Relaxed surfaces of CoInGa2B4O12 (R-3)

Miller indices refer to the conventional cell with roughly a = 4.6 Å, c = 28.8 Å. A slab's termination, or an adsorbate's site, needn't be the most stable one. Unless it was free, the lattice is the bulk crystal's, which may come from another functional.

A (01-18) slab (24 B, 6 Co, 12 Ga, 6 In and 72 O atoms), relaxed in r2SCAN with the first 40 atoms held:
120
Lattice="9.2069 0 0 0 14.3507 0 0 0 21.5394" pbc="T T F"
O 3.953 3.359 5.884
O 8.557 3.358 5.884
O 0.838 7.125 6.093
O 5.441 7.125 6.093
O 0.805 13.962 6.067
O 5.409 13.962 6.067
O 3.841 10.587 6.204
O 8.444 10.587 6.204
O 1.328 2.278 6.622
O 5.931 2.278 6.622
B 4.537 2.366 6.581
B 9.141 2.365 6.581
O 3.283 6.268 6.666
O 7.887 6.268 6.666
In 2.329 4.256 6.766
In 6.933 4.256 6.766
B 0.069 6.255 6.766
B 4.673 6.255 6.766
O 1.398 9.704 6.83
O 6.001 9.704 6.83
B 0.095 13.094 6.819
O 3.293 13.087 6.807
B 4.698 13.095 6.82
O 7.897 13.086 6.807
Ga 2.216 0.499 6.9
Ga 6.819 0.499 6.9
B 4.59 9.708 6.894
B 9.193 9.708 6.894
Ga 2.256 7.913 7.018
Ga 6.859 7.913 7.018
Co 2.378 11.387 6.999
Co 6.981 11.387 6.999
O 3.82 1.463 7.393
O 8.423 1.462 7.393
O 0.634 5.265 7.605
O 5.238 5.266 7.604
O 3.941 8.758 7.708
O 8.545 8.758 7.709
O 0.75 12.235 7.71
O 5.353 12.235 7.711
O 1.703 0.306 8.73
O 6.306 0.306 8.731
O 2.972 11.091 8.724
O 7.576 11.091 8.724
O 3.045 4.029 8.764
O 7.648 4.03 8.764
O 1.576 7.605 8.808
O 6.179 7.605 8.808
In 4.601 1.268 9.516
In 9.205 1.267 9.517
O 0.928 3.218 9.455
B 2.293 3.188 9.527
O 5.531 3.217 9.454
B 6.896 3.187 9.526
Ga 4.589 4.952 9.5
Ga 9.193 4.952 9.501
O 3.684 6.738 9.502
O 8.287 6.738 9.503
Co 4.602 8.443 9.517
Co 9.205 8.443 9.517
O 0.916 10.148 9.531
O 5.519 10.148 9.531
B 2.287 10.151 9.466
B 6.89 10.151 9.466
Ga 0.01 11.934 9.532
Ga 4.613 11.934 9.533
B 2.306 13.698 9.506
B 6.91 13.699 9.507
B 2.313 6.735 9.568
B 6.916 6.734 9.568
O 3.671 13.668 9.579
O 8.275 13.668 9.577
O 3.024 9.28 10.226
O 7.627 9.28 10.226
O 2.896 2.229 10.303
O 7.5 2.229 10.302
O 1.629 5.794 10.31
O 6.231 5.794 10.309
O 1.555 12.856 10.269
O 6.159 12.856 10.269
O 3.85 4.649 11.322
O 8.453 4.65 11.323
O 0.659 8.127 11.325
O 5.262 8.128 11.325
O 3.966 11.621 11.43
O 8.569 11.621 11.429
O 0.779 1.074 11.641
O 5.382 1.073 11.639
Co 2.222 5.499 12.034
Co 6.825 5.498 12.034
Ga 2.343 8.973 12.016
Ga 6.947 8.973 12.016
Ga 2.382 2.038 12.134
Ga 6.986 2.037 12.133
B 0.01 7.177 12.14
B 4.613 7.177 12.139
O 1.306 3.798 12.227
B 4.505 3.791 12.214
O 5.91 3.798 12.226
B 9.108 3.791 12.214
O 3.201 7.182 12.203
O 7.805 7.182 12.204
B 4.531 10.632 12.268
B 9.134 10.631 12.267
In 2.27 12.631 12.267
In 6.874 12.63 12.267
O 3.271 0.259 12.412
O 7.875 0.258 12.41
O 1.317 10.618 12.367
O 5.92 10.619 12.369
B 0.062 0.171 12.453
B 4.664 0.171 12.452
O 0.759 6.298 12.829
O 5.362 6.297 12.828
O 3.762 9.761 12.94
O 8.366 9.761 12.939
O 3.794 2.924 12.966
O 8.397 2.923 12.965
O 0.646 13.529 13.15
O 5.249 13.529 13.148
